Relaxed crystal structures

Co16CuSi15 (Fm-3m), relaxed in r2SCAN:
{"group": "Fm-3m", "cell": {"a": 11.029}, "sites": [["Co", "32f", 0.1293, 0.1293, 0.1293], ["Co", "32f", 0.3759, 0.3759, 0.3759], ["Cu", "4a", 0, 0, 0], ["Si", "4b", 0.5, 0.5, 0.5], ["Si", "8c", 0.25, 0.25, 0.25], ["Si", "24d", 0, 0.25, 0.25], ["Si", "24e", 0.2449, 0, 0]]}

Co16Si15As (Fm-3m), relaxed in r2SCAN:
{"group": "Fm-3m", "cell": {"a": 11.112}, "sites": [["Co", "32f", 0.1248, 0.1248, 0.1248], ["Co", "32f", 0.3718, 0.3718, 0.3718], ["Si", "4a", 0, 0, 0], ["Si", "8c", 0.25, 0.25, 0.25], ["Si", "24d", 0, 0.25, 0.25], ["Si", "24e", 0.2468, 0, 0], ["As", "4b", 0.5, 0.5, 0.5]]}

Co16PtSi15 (Fm-3m), relaxed in r2SCAN:
{"group": "Fm-3m", "cell": {"a": 11.093}, "sites": [["Co", "32f", 0.1333, 0.1333, 0.1333], ["Co", "32f", 0.3761, 0.3761, 0.3761], ["Pt", "4a", 0, 0, 0], ["Si", "4b", 0.5, 0.5, 0.5], ["Si", "8c", 0.25, 0.25, 0.25], ["Si", "24d", 0, 0.25, 0.25], ["Si", "24e", 0.2444, 0, 0]]}

Co16Si15P (Fm-3m), relaxed in r2SCAN:
{"group": "Fm-3m", "cell": {"a": 11.073}, "sites": [["Co", "32f", 0.125, 0.125, 0.125], ["Co", "32f", 0.374, 0.374, 0.374], ["Si", "4a", 0, 0, 0], ["Si", "8c", 0.25, 0.25, 0.25], ["Si", "24d", 0, 0.25, 0.25], ["Si", "24e", 0.248, 0, 0], ["P", "4b", 0.5, 0.5, 0.5]]}

Co16GeSi15 (Fm-3m), relaxed in r2SCAN:
{"group": "Fm-3m", "cell": {"a": 11.085}, "sites": [["Co", "32f", 0.1269, 0.1269, 0.1269], ["Co", "32f", 0.3751, 0.3751, 0.3751], ["Ge", "4a", 0, 0, 0], ["Si", "4b", 0.5, 0.5, 0.5], ["Si", "8c", 0.25, 0.25, 0.25], ["Si", "24d", 0, 0.25, 0.25], ["Si", "24e", 0.2518, 0, 0]]}

Co16ZnSi15 (Fm-3m), relaxed in r2SCAN:
{"group": "Fm-3m", "cell": {"a": 11.046}, "sites": [["Co", "32f", 0.1286, 0.1286, 0.1286], ["Co", "32f", 0.3757, 0.3757, 0.3757], ["Zn", "4a", 0, 0, 0], ["Si", "4b", 0.5, 0.5, 0.5], ["Si", "8c", 0.25, 0.25, 0.25], ["Si", "24d", 0, 0.25, 0.25], ["Si", "24e", 0.2477, 0, 0]]}

Co16InSi15 (Fm-3m), relaxed in r2SCAN:
{"group": "Fm-3m", "cell": {"a": 11.146}, "sites": [["Co", "32f", 0.1305, 0.1305, 0.1305], ["Co", "32f", 0.3757, 0.3757, 0.3757], ["In", "4a", 0, 0, 0], ["Si", "4b", 0.5, 0.5, 0.5], ["Si", "8c", 0.25, 0.25, 0.25], ["Si", "24d", 0, 0.25, 0.25], ["Si", "24e", 0.2529, 0, 0]]}

Co16SnSi15 (Fm-3m), relaxed in r2SCAN:
{"group": "Fm-3m", "cell": {"a": 11.157}, "sites": [["Co", "32f", 0.1299, 0.1299, 0.1299], ["Co", "32f", 0.3755, 0.3755, 0.3755], ["Sn", "4a", 0, 0, 0], ["Si", "4b", 0.5, 0.5, 0.5], ["Si", "8c", 0.25, 0.25, 0.25], ["Si", "24d", 0, 0.25, 0.25], ["Si", "24e", 0.2544, 0, 0]]}

Co16Si15Bi (Fm-3m), relaxed in r2SCAN:
{"group": "Fm-3m", "cell": {"a": 11.235}, "sites": [["Co", "32f", 0.1245, 0.1245, 0.1245], ["Co", "32f", 0.3672, 0.3672, 0.3672], ["Si", "4a", 0, 0, 0], ["Si", "8c", 0.25, 0.25, 0.25], ["Si", "24d", 0, 0.25, 0.25], ["Si", "24e", 0.242, 0, 0], ["Bi", "4b", 0.5, 0.5, 0.5]]}
